Relaxed structures from a DFT study of Sn(NMe2)4 adsorbed on α-cristobalite SiO2(101) with 4.9 Si-CH3 per nm²

They can include metastable forms and reference structures, such as a clean host or a free molecule. Learned potentials proposed many of the starting structures, and made any amorphous part.

A slab (C16H56N4O56Si32Sn), relaxed in r2SCAN+rVV10 with the first 40 atoms held:
165
Lattice="12.8567 0 0 -2.0524 12.6918 0 0 0 33" pbc="T T F"
H 7.08 2.814 5
H 3.353 5.987 5
H -0.375 9.16 5
H 8.755 12.333 5
H 1.73 0.184 5.474
H 10.859 3.357 5.474
H 7.132 6.53 5.474
H 3.405 9.703 5.474
O 5.86 1.102 6.332
O 2.133 4.275 6.332
O 11.262 7.448 6.332
O 7.535 10.621 6.332
Si 6.589 2.542 6.355
Si 2.862 5.715 6.355
Si -0.866 8.888 6.355
Si 8.264 12.061 6.355
Si 2.254 0.294 6.843
O 9.267 0.518 6.773
Si 11.383 3.467 6.843
O 5.539 3.691 6.773
Si 7.656 6.64 6.843
O 1.812 6.864 6.773
Si 3.929 9.813 6.843
O 10.941 10.037 6.773
O 0 2.816 6.898
O 9.129 5.989 6.898
O 5.402 9.162 6.898
O 1.675 12.335 6.898
Si 5.232 0.017 7.345
O 2.383 1.84 7.29
Si 1.505 3.19 7.345
O 11.512 5.013 7.29
Si 10.634 6.363 7.345
O 7.785 8.186 7.29
Si 6.907 9.536 7.345
O 4.058 11.358 7.29
O 7.806 2.577 7.414
O 4.078 5.75 7.414
O 0.351 8.923 7.414
O 9.48 12.096 7.414
Si 9.104 1.719 7.843
Si 5.377 4.892 7.845
Si 1.648 8.066 7.841
Si 10.777 11.239 7.841
O 10.408 2.672 7.865
O 6.68 5.847 7.865
O 2.954 9.018 7.865
O -0.773 12.19 7.865
O 5.267 0.629 8.843
O 1.54 3.832 8.83
O 10.676 6.988 8.836
O 6.955 10.137 8.845
O 8.898 1.118 9.325
O 5.181 4.292 9.33
O 1.431 7.475 9.324
O 10.556 10.652 9.325
Si 4.721 0.367 10.338
O 0.234 2.114 10.296
Si 0.983 3.546 10.315
O 9.345 5.299 10.327
Si 10.114 6.721 10.323
Si 6.394 9.889 10.336
O 5.622 8.472 10.381
O 1.911 11.634 10.37
O 3.688 1.538 10.748
O 9.094 7.901 10.739
O 5.374 11.081 10.71
Si 9.525 1.284 10.804
Si 5.796 4.453 10.816
O -0.057 4.698 10.759
Si 2.058 7.627 10.802
O -0.208 10.121 10.844
Si -1.667 10.812 10.799
O 10.989 0.605 10.877
O 7.26 3.779 10.906
O 3.521 6.946 10.852
O 9.682 2.841 11.212
O 5.941 6.008 11.236
O 2.206 9.178 11.245
O -1.503 12.365 11.229
Si 12.494 1.017 11.335
O 5.929 0.402 11.417
O 2.191 3.575 11.391
Si 8.771 4.181 11.356
O 11.315 6.738 11.41
Si 5.013 7.336 11.367
O 7.59 9.914 11.43
Si 1.283 10.512 11.36
O 8.541 0.54 11.848
Si 3.505 2.728 11.84
O 4.803 3.704 11.847
Si -0.22 5.896 11.847
O 1.076 6.871 11.835
Si 8.923 9.078 11.848
O 10.206 10.073 11.843
Si 5.199 12.243 11.835
C 12.513 1.686 13.058
C 8.843 4.785 13.103
C 4.946 7.883 13.127
C 1.201 11.102 13.108
H 0.44 2.433 13.19
H 9.521 5.633 13.204
H 0.342 11.765 13.227
H 11.56 2.167 13.293
H 4.178 8.648 13.255
H 2.089 11.657 13.411
C 3.262 2.073 13.542
H 7.858 5.104 13.453
H 5.894 8.295 13.476
C 5.026 11.502 13.51
H 2.398 1.411 13.595
C -0.408 5.273 13.571
H 8.023 7.609 13.615
C 8.771 8.399 13.553
H 4.085 10.962 13.617
H 11.647 4.54 13.659
H 5.833 10.783 13.665
H 12.678 0.894 13.79
H 6.336 1.668 13.836
H 9.2 3.995 13.768
H 4.688 7.035 13.766
H 1.073 10.259 13.792
H 4.137 1.506 13.863
H 0.521 4.805 13.904
H 9.731 7.977 13.863
H 7.832 11.5 13.961
H -0.627 6.101 14.249
H 3.111 2.888 14.255
H 8.507 9.183 14.264
H 5.093 12.252 14.302
H 10.502 0.405 14.358
H 7.657 2.707 14.367
C 6.701 2.284 14.672
C 8.339 12.084 14.743
H 5.985 3.111 14.792
H 9.346 11.654 14.867
H 5.271 0.154 15.537
H 6.686 10.197 15.744
H 11.857 3.222 15.831
N 6.847 1.533 15.898
H 9.894 4.729 16.003
N 7.618 12.091 15.996
H 11.63 1.492 16.111
N 9.856 2.628 16.068
C 5.645 0.846 16.31
H 8.297 4.029 16.301
C 11.27 2.483 16.39
H 4.836 1.562 16.517
C 9.361 3.922 16.523
C 7.276 10.772 16.476
Sn 8.673 1.043 16.613
H 8.184 10.189 16.691
H 5.821 0.266 17.218
H 6.693 10.833 17.396
H 11.486 2.635 17.461
H 9.504 4.083 17.605
N 8.324 0.66 18.577
H 6.69 1.978 18.669
H 8.04 12.238 18.794
C 7.447 1.541 19.323
C 9.405 0.146 19.394
H 7.989 2.367 19.812
H 9.989 0.945 19.879
H 6.926 0.983 20.113
H 6.957 12.196 20.193

A slab (C16H56N4O56Si32Sn), relaxed in r2SCAN+rVV10 with the first 40 atoms held:
165
Lattice="12.8567 0 0 -2.0524 12.6918 0 0 0 33" pbc="T T F"
H 7.08 2.814 5
H 3.353 5.987 5
H -0.375 9.16 5
H 8.755 12.333 5
H 1.73 0.184 5.474
H 10.859 3.357 5.474
H 7.132 6.53 5.474
H 3.405 9.703 5.474
O 5.86 1.102 6.332
O 2.133 4.275 6.332
O 11.262 7.448 6.332
O 7.535 10.621 6.332
Si 6.589 2.542 6.355
Si 2.862 5.715 6.355
Si -0.866 8.888 6.355
Si 8.264 12.061 6.355
Si 2.254 0.294 6.843
O 9.267 0.518 6.773
Si 11.383 3.467 6.843
O 5.539 3.691 6.773
Si 7.656 6.64 6.843
O 1.812 6.864 6.773
Si 3.929 9.813 6.843
O 10.941 10.037 6.773
O 0 2.816 6.898
O 9.129 5.989 6.898
O 5.402 9.162 6.898
O 1.675 12.335 6.898
Si 5.232 0.017 7.345
O 2.383 1.84 7.29
Si 1.505 3.19 7.345
O 11.512 5.013 7.29
Si 10.634 6.363 7.345
O 7.785 8.186 7.29
Si 6.907 9.536 7.345
O 4.058 11.358 7.29
O 7.806 2.577 7.414
O 4.078 5.75 7.414
O 0.351 8.923 7.414
O 9.48 12.096 7.414
Si 9.103 1.72 7.84
Si 5.376 4.893 7.845
Si 1.649 8.066 7.843
Si 10.777 11.239 7.84
O 10.408 2.672 7.866
O 6.681 5.846 7.865
O 2.954 9.019 7.865
O -0.774 12.191 7.865
O 5.267 0.632 8.842
O 1.55 3.806 8.838
O 10.679 6.981 8.84
O 6.944 10.156 8.842
O 8.887 1.117 9.317
O 5.172 4.304 9.332
O 1.446 7.473 9.328
O 10.563 10.638 9.318
Si 4.735 0.363 10.341
Si 1.006 3.54 10.331
O 9.374 5.281 10.341
Si 10.132 6.706 10.332
O 5.662 8.441 10.339
Si 6.408 9.873 10.338
O 0.254 2.113 10.368
O 1.935 11.625 10.374
O -0.032 4.708 10.732
O 11.004 0.587 10.814
Si 9.541 1.269 10.784
O 3.699 1.525 10.767
Si 5.805 4.446 10.811
Si 2.075 7.621 10.808
O 9.105 7.876 10.754
O -0.183 10.108 10.823
Si -1.644 10.793 10.786
O 5.372 11.03 10.783
O 7.27 3.77 10.86
O 3.54 6.945 10.865
O 9.694 2.822 11.212
O -1.484 12.346 11.214
Si 12.49 0.978 11.345
Si 8.774 4.157 11.345
O 5.95 5.996 11.262
O 2.226 9.171 11.253
O 5.955 0.4 11.406
O 2.218 3.581 11.401
O 11.334 6.729 11.418
Si 5.039 7.339 11.357
O 7.618 9.902 11.416
Si 1.301 10.504 11.359
O 8.574 0.516 11.833
O 4.83 3.685 11.847
Si -0.2 5.883 11.841
O 1.09 6.865 11.839
Si 8.946 9.069 11.847
O 10.237 10.051 11.834
Si 3.524 2.723 11.853
Si 5.216 12.244 11.854
C 12.401 1.524 13.106
C 8.759 4.744 13.093
C 5.003 8.002 13.077
H 4.338 8.868 13.1
C 1.2 11.088 13.107
H 11.54 2.18 13.246
H 7.925 5.43 13.245
H 0.349 11.763 13.215
H 0.434 2.065 13.431
H 9.675 5.27 13.363
H 5.986 8.333 13.414
H 2.093 11.625 13.429
C -0.381 5.186 13.535
H 2.551 1.284 13.592
C 3.283 2.092 13.565
H 11.702 4.419 13.57
H 8.048 7.639 13.649
C 8.8 8.423 13.565
C 5.034 11.648 13.587
H 4.175 10.99 13.714
H 12.271 0.658 13.759
H 8.63 3.905 13.78
H 4.622 7.27 13.793
H 1.047 10.244 13.783
H 0.558 4.725 13.853
H 9.757 7.999 13.877
H 5.927 11.097 13.891
H 4.221 1.709 13.975
H 5.765 5.337 14.048
H 2.351 8.125 14.076
H 2.927 2.892 14.22
H -0.637 5.961 14.26
H 8.542 9.222 14.263
H 4.915 12.495 14.265
H 1.752 6.568 14.643
H 4.615 4.211 14.768
C 5.556 4.732 14.942
C 1.89 7.611 14.93
H 6.352 3.975 15.009
H 0.891 8.055 15.071
H 6.809 7.061 15.498
H 3.699 9.501 15.575
N 2.684 7.719 16.133
N 5.495 5.518 16.156
C 6.658 6.361 16.335
H 0.472 3.918 16.395
H 7.566 5.746 16.408
C 3.118 9.071 16.407
N 2.481 4.517 16.527
H 2.45 2.417 16.573
H 0.712 5.661 16.57
H 2.253 9.73 16.573
H 4.052 3.137 16.787
C 1.081 4.685 16.89
Sn 3.697 6.131 16.866
C 2.994 3.251 17.033
H 6.575 6.948 17.252
H 3.741 9.106 17.303
H 0.903 4.592 17.975
H 2.884 3.147 18.125
N 4.141 6.716 18.757
H 5.762 5.392 18.917
H 2.408 7.89 18.926
C 5.048 5.915 19.555
C 3.114 7.35 19.56
H 4.525 5.163 20.167
H 2.543 6.63 20.167
H 5.616 6.555 20.245
H 3.564 8.073 20.254

A slab (C16H56N4O56Si32Sn), relaxed in r2SCAN+rVV10 with the first 40 atoms held:
165
Lattice="12.8567 0 0 -2.0524 12.6918 0 0 0 33" pbc="T T F"
H 7.08 2.814 5
H 3.353 5.987 5
H -0.375 9.16 5
H 8.755 12.333 5
H 1.73 0.184 5.474
H 10.859 3.357 5.474
H 7.132 6.53 5.474
H 3.405 9.703 5.474
O 5.86 1.102 6.332
O 2.133 4.275 6.332
O 11.262 7.448 6.332
O 7.535 10.621 6.332
Si 6.589 2.542 6.355
Si 2.862 5.715 6.355
Si -0.866 8.888 6.355
Si 8.264 12.061 6.355
Si 2.254 0.294 6.843
O 9.267 0.518 6.773
Si 11.383 3.467 6.843
O 5.539 3.691 6.773
Si 7.656 6.64 6.843
O 1.812 6.864 6.773
Si 3.929 9.813 6.843
O 10.941 10.037 6.773
O 0 2.816 6.898
O 9.129 5.989 6.898
O 5.402 9.162 6.898
O 1.675 12.335 6.898
Si 5.232 0.017 7.345
O 2.383 1.84 7.29
Si 1.505 3.19 7.345
O 11.512 5.013 7.29
Si 10.634 6.363 7.345
O 7.785 8.186 7.29
Si 6.907 9.536 7.345
O 4.058 11.358 7.29
O 7.806 2.577 7.414
O 4.078 5.75 7.414
O 0.351 8.923 7.414
O 9.48 12.096 7.414
Si 9.103 1.719 7.842
Si 5.375 4.893 7.841
Si 1.648 8.066 7.839
Si 10.778 11.24 7.843
O 10.408 2.673 7.866
O 6.681 5.845 7.866
O 2.954 9.018 7.865
O -0.773 12.191 7.864
O 5.276 0.637 8.839
O 1.543 3.819 8.838
O 10.676 6.97 8.844
O 6.955 10.143 8.845
O 8.897 1.116 9.322
O 5.159 4.293 9.32
O 1.43 7.463 9.317
O 10.571 10.651 9.328
Si 4.734 0.351 10.331
O 0.262 2.086 10.307
Si 1.003 3.521 10.329
Si 10.136 6.701 10.341
Si 6.415 9.869 10.34
O 1.931 11.614 10.332
O 9.378 5.277 10.373
O 5.66 8.443 10.363
O 11.001 0.589 10.848
Si 9.536 1.266 10.796
O 3.697 1.508 10.767
O 7.266 3.755 10.826
Si 5.803 4.437 10.792
O -0.036 4.671 10.787
O 3.543 6.928 10.816
Si 2.08 7.61 10.785
O 9.105 7.872 10.754
O -0.185 10.113 10.847
Si -1.649 10.795 10.804
O 5.379 11.036 10.751
O 9.684 2.817 11.229
O 5.958 5.987 11.233
O 2.233 9.161 11.221
Si 12.498 0.995 11.34
Si 5.03 7.318 11.347
Si 1.316 10.499 11.337
O -1.497 12.342 11.256
O 5.941 0.377 11.41
O 2.212 3.545 11.407
Si 8.754 4.145 11.352
O 11.348 6.728 11.415
O 7.616 9.899 11.428
O 8.556 0.514 11.836
O 4.829 3.684 11.835
O 1.111 6.854 11.83
O 10.231 10.036 11.839
Si 5.21 12.226 11.844
Si 3.533 2.707 11.851
Si -0.19 5.885 11.859
Si 8.939 9.055 11.858
C 12.454 1.685 13.045
H 11.655 2.429 13.086
C 8.67 4.698 13.11
C 4.938 7.89 13.099
C 1.284 11.098 13.083
H 7.875 5.437 13.23
H 4.095 8.575 13.216
H 0.416 11.741 13.237
H 0.528 2.191 13.308
H 2.173 11.672 13.345
H 5.838 8.412 13.423
H 9.6 5.15 13.457
C 3.359 2.076 13.573
C -0.35 5.296 13.597
C 8.791 8.371 13.56
H 4.205 10.854 13.628
C 5.028 11.565 13.552
H 2.566 1.333 13.664
H 11.692 4.587 13.735
H 7.907 7.744 13.677
H 12.245 0.934 13.813
H 8.44 3.848 13.758
H 4.775 7.04 13.766
H 9.665 7.746 13.765
H 1.205 10.255 13.773
H 5.943 11.049 13.849
H 4.294 1.611 13.893
H 0.576 4.806 13.908
H 9.887 0.421 14.186
H 3.14 2.895 14.263
H -0.518 6.146 14.264
H 8.769 9.156 14.322
H 4.851 12.372 14.267
H 11.287 9.545 14.401
H 11.01 11.282 14.489
H 8.265 11.514 14.809
C -1.557 10.407 15.079
C 8.005 12.534 15.104
H 10.728 2.432 15.402
H -0.517 10.546 15.416
H 7.046 12.501 15.646
N 11.13 0.431 15.883
H 0.877 1.379 15.933
H 2.336 0.415 16.229
N 10.368 10.201 16.18
C 10.824 1.79 16.289
H 10.593 8.122 16.32
C 1.564 1.039 16.711
H 9.88 1.871 16.852
H 11.625 2.197 16.911
C 10.725 9.016 16.944
H 2.072 1.923 17.12
Sn 10.034 11.927 17.222
H -1.084 9.021 17.287
N 0.845 0.341 17.761
H 10.087 8.911 17.822
H 7.991 9.881 17.988
H 0.459 11.831 18.351
H 6.998 11.189 18.654
C 7.903 10.583 18.82
C -0.316 12.494 18.771
N 9.107 11.384 18.95
H 2.257 0.618 19.291
H -0.875 11.926 19.516
H 7.738 9.998 19.735
H 10.157 0.345 19.865
H 11.922 0.325 20.033
C 8.982 12.382 19.996
H 8.877 11.891 20.973

A slab (C16H56N4O56Si32Sn), relaxed in r2SCAN+rVV10 with the first 40 atoms held:
165
Lattice="12.8567 0 0 -2.0524 12.6918 0 0 0 33" pbc="T T F"
H 7.08 2.814 5
H 3.353 5.987 5
H -0.375 9.16 5
H 8.755 12.333 5
H 1.73 0.184 5.474
H 10.859 3.357 5.474
H 7.132 6.53 5.474
H 3.405 9.703 5.474
O 5.86 1.102 6.332
O 2.133 4.275 6.332
O 11.262 7.448 6.332
O 7.535 10.621 6.332
Si 6.589 2.542 6.355
Si 2.862 5.715 6.355
Si -0.866 8.888 6.355
Si 8.264 12.061 6.355
Si 2.254 0.294 6.843
O 9.267 0.518 6.773
Si 11.383 3.467 6.843
O 5.539 3.691 6.773
Si 7.656 6.64 6.843
O 1.812 6.864 6.773
Si 3.929 9.813 6.843
O 10.941 10.037 6.773
O 0 2.816 6.898
O 9.129 5.989 6.898
O 5.402 9.162 6.898
O 1.675 12.335 6.898
Si 5.232 0.017 7.345
O 2.383 1.84 7.29
Si 1.505 3.19 7.345
O 11.512 5.013 7.29
Si 10.634 6.363 7.345
O 7.785 8.186 7.29
Si 6.907 9.536 7.345
O 4.058 11.358 7.29
O 7.806 2.577 7.414
O 4.078 5.75 7.414
O 0.351 8.923 7.414
O 9.48 12.096 7.414
Si 9.103 1.719 7.843
Si 5.375 4.893 7.84
Si 1.649 8.066 7.841
Si 10.777 11.239 7.842
O 10.407 2.673 7.866
O 6.681 5.845 7.865
O 2.954 9.018 7.865
O -0.773 12.19 7.865
O 5.273 0.626 8.844
O 1.549 3.825 8.835
O 10.679 6.973 8.842
O 6.951 10.151 8.842
O 8.897 1.116 9.324
O 5.158 4.294 9.32
O 1.436 7.47 9.323
O 10.562 10.65 9.326
Si 4.747 0.357 10.344
O 0.279 2.086 10.3
Si 1.013 3.524 10.327
Si 10.146 6.706 10.341
Si 6.42 9.882 10.341
O 9.385 5.284 10.379
O 5.671 8.453 10.37
O 1.95 11.619 10.385
O 11.013 0.595 10.833
Si 9.547 1.269 10.794
O 3.71 1.519 10.765
O 7.272 3.758 10.812
Si 5.81 4.443 10.787
O -0.034 4.668 10.783
O 3.554 6.94 10.817
Si 2.086 7.611 10.793
O 9.118 7.88 10.753
O -0.18 10.113 10.818
Si -1.643 10.796 10.796
O 5.385 11.046 10.762
O 9.692 2.822 11.222
O 5.969 5.993 11.224
O 2.228 9.159 11.245
O -1.488 12.343 11.245
Si 12.51 0.997 11.331
Si 8.757 4.146 11.348
Si 5.042 7.324 11.348
O 5.965 0.404 11.411
O 2.222 3.554 11.404
O 11.362 6.735 11.41
O 7.633 9.918 11.414
Si 1.305 10.494 11.359
O 8.581 0.515 11.845
Si 3.544 2.718 11.849
O 4.839 3.696 11.837
O 1.124 6.841 11.833
Si 8.949 9.066 11.849
O 10.247 10.04 11.846
Si -0.184 5.881 11.856
Si 5.224 12.241 11.852
C 12.461 1.679 13.038
H 11.66 2.422 13.081
C 8.655 4.684 13.11
C 4.958 7.888 13.103
C 1.199 11.062 13.113
H 7.831 5.389 13.235
H 4.15 8.614 13.216
H 0.365 11.759 13.22
H 0.533 2.188 13.304
H 5.881 8.36 13.439
H 9.566 5.166 13.468
H 2.102 11.569 13.453
C 3.375 2.079 13.568
C -0.362 5.281 13.589
H 7.999 7.621 13.602
C 8.766 8.395 13.553
C 5.035 11.588 13.563
H 2.591 1.327 13.65
H 8.454 3.818 13.745
H 11.67 4.579 13.707
H 4.189 10.908 13.651
H 12.255 0.921 13.8
H 4.745 7.043 13.761
H 1.011 10.213 13.775
H 5.935 11.038 13.849
H 4.315 1.62 13.883
H 0.554 4.776 13.904
H 9.711 7.952 13.879
H 8.359 11.934 13.944
H 3.147 2.888 14.265
H -0.53 6.123 14.264
H 8.504 9.183 14.261
H 10.653 11.077 14.312
H 4.898 12.401 14.28
C 8.27 12.05 15.035
H 9.638 0.188 15.223
H 10.572 2.331 15.241
H 7.797 11.132 15.424
C 10.503 11.22 15.391
N 9.571 12.311 15.621
H 1.175 1.065 15.653
H 10.152 10.257 15.797
H -1.385 11.441 15.845
H 9.48 3.478 16.034
C 10.428 2.933 16.141
H 11.232 3.687 16.173
C 1.576 1.416 16.605
H 1.568 2.519 16.587
H 2.628 1.101 16.662
N 10.38 2.092 17.323
Sn 11.692 0.537 17.437
N 0.822 0.861 17.711
C 10.201 2.879 18.53
H 9.228 3.387 18.505
H 10.971 3.659 18.655
H 7.287 11.085 18.83
H 9.112 0.148 18.934
C 1.272 1.359 18.996
H 1.253 2.46 19.062
H 9.579 10.164 19.053
N 9.064 12.238 19.115
H 2.307 1.042 19.183
H 10.925 11.286 19.33
C 7.647 12.005 19.32
H 10.224 2.241 19.416
C 9.869 11.108 19.542
H 0.649 0.964 19.8
H 7.43 11.906 20.392
H 9.764 10.957 20.625

A slab (C16H56N4O56Si32Sn), relaxed in r2SCAN+rVV10 with the first 40 atoms held:
165
Lattice="12.8567 0 0 -2.0524 12.6918 0 0 0 33" pbc="T T F"
H 7.08 2.814 5
H 3.353 5.987 5
H -0.375 9.16 5
H 8.755 12.333 5
H 1.73 0.184 5.474
H 10.859 3.357 5.474
H 7.132 6.53 5.474
H 3.405 9.703 5.474
O 5.86 1.102 6.332
O 2.133 4.275 6.332
O 11.262 7.448 6.332
O 7.535 10.621 6.332
Si 6.589 2.542 6.355
Si 2.862 5.715 6.355
Si -0.866 8.888 6.355
Si 8.264 12.061 6.355
Si 2.254 0.294 6.843
O 9.267 0.518 6.773
Si 11.383 3.467 6.843
O 5.539 3.691 6.773
Si 7.656 6.64 6.843
O 1.812 6.864 6.773
Si 3.929 9.813 6.843
O 10.941 10.037 6.773
O 0 2.816 6.898
O 9.129 5.989 6.898
O 5.402 9.162 6.898
O 1.675 12.335 6.898
Si 5.232 0.017 7.345
O 2.383 1.84 7.29
Si 1.505 3.19 7.345
O 11.512 5.013 7.29
Si 10.634 6.363 7.345
O 7.785 8.186 7.29
Si 6.907 9.536 7.345
O 4.058 11.358 7.29
O 7.806 2.577 7.414
O 4.078 5.75 7.414
O 0.351 8.923 7.414
O 9.48 12.096 7.414
Si 9.102 1.72 7.837
Si 5.377 4.894 7.839
Si 1.648 8.066 7.842
Si 10.778 11.238 7.842
O 10.409 2.671 7.866
O 6.681 5.847 7.865
O 2.954 9.017 7.864
O -0.776 12.194 7.864
O 5.299 0.661 8.828
O 10.683 7 8.83
O 6.958 10.16 8.838
O 1.512 3.729 8.876
O 8.875 1.12 9.311
O 5.168 4.308 9.325
O 1.445 7.468 9.327
O 10.58 10.627 9.318
Si 4.751 0.407 10.321
Si 10.167 6.757 10.336
Si 6.427 9.912 10.341
O 1.914 11.69 10.312
Si 1.055 3.581 10.419
O 9.448 5.318 10.394
O 5.663 8.493 10.376
O 3.745 1.596 10.74
O 0.276 2.197 10.69
O 9.117 7.91 10.749
O 11.009 0.588 10.75
Si 9.553 1.29 10.764
O 7.324 3.81 10.771
Si 5.859 4.482 10.773
O 0.072 4.81 10.774
O 3.562 6.961 10.829
Si 2.111 7.668 10.785
O -0.159 10.132 10.832
Si -1.626 10.808 10.786
O 5.401 11.084 10.758
O 9.728 2.841 11.175
O 6 6.037 11.198
O 2.29 9.233 11.153
O -1.483 12.368 11.181
Si 8.807 4.167 11.335
Si 5.054 7.35 11.347
Si 1.34 10.546 11.306
O 5.952 0.411 11.41
Si 12.439 0.947 11.434
O 2.321 3.661 11.43
O 11.393 6.833 11.39
O 7.638 9.947 11.418
O 8.576 0.566 11.829
Si 8.96 9.098 11.847
O 10.255 10.071 11.839
Si 5.231 12.277 11.846
Si 3.619 2.774 11.854
O 4.927 3.733 11.852
Si -0.152 5.997 11.857
O 1.137 6.986 11.882
N 12.13 1.235 13.083
C 8.699 4.683 13.103
C 4.971 7.9 13.108
C 1.336 11.121 13.055
H 8.574 12.445 13.115
H 7.888 5.402 13.231
H 4.143 8.603 13.229
H 0.482 11.777 13.233
H 2.243 11.666 13.32
H 0.816 2.609 13.443
H 5.882 8.398 13.441
H 9.619 5.145 13.464
C 3.528 2.091 13.561
H 11.789 4.482 13.555
C -0.401 5.345 13.563
C 8.798 8.441 13.56
C 5.08 11.643 13.57
H 2.809 1.282 13.667
H 8.483 3.817 13.734
H 8.004 7.7 13.654
H 1.235 10.269 13.73
H 4.298 10.891 13.672
C 11.225 0.349 13.802
H 4.516 1.698 13.813
H 4.786 7.046 13.764
H 9.74 7.97 13.851
H 6.025 11.188 13.877
C 0.165 1.924 13.986
H 0.549 5.031 13.999
H -0.837 6.107 14.213
H 3.282 2.865 14.292
H 8.605 9.252 14.265
H 4.861 12.458 14.264
H 10.54 0.932 14.432
H 9.728 12.351 14.455
H 0.793 1.223 14.558
H 12.448 2.508 14.716
H 0.459 8.116 14.915
H 4.102 0.062 15.755
H 1.833 8.825 15.782
C 0.96 8.18 15.882
Sn -1.068 10.827 15.947
H 2.021 11.012 16.044
H 11.229 7.726 16.117
H 1.299 7.176 16.173
H 8.877 10.472 16.295
C 1.767 11.978 16.489
H 2.332 1.452 16.629
N 0.044 8.739 16.878
N 0.377 12.032 16.866
C -1.1 7.844 17.065
C 2.07 0.654 17.347
C 9.082 10.689 17.348
H -0.773 6.857 17.418
H 2.427 12.118 17.362
H 0.996 0.717 17.536
N 10.478 10.992 17.54
H 8.432 11.528 17.645
H 11.071 8.286 17.788
H 8.755 9.813 17.936
H 1.536 9.681 18.01
C 0.727 8.967 18.151
H 2.59 0.897 18.289
H 1.133 8.028 18.553
H 0.02 9.386 18.865
C 10.786 11.293 18.914
H -1.005 11.495 19.031
H 10.235 12.175 19.279
H 10.518 10.459 19.587
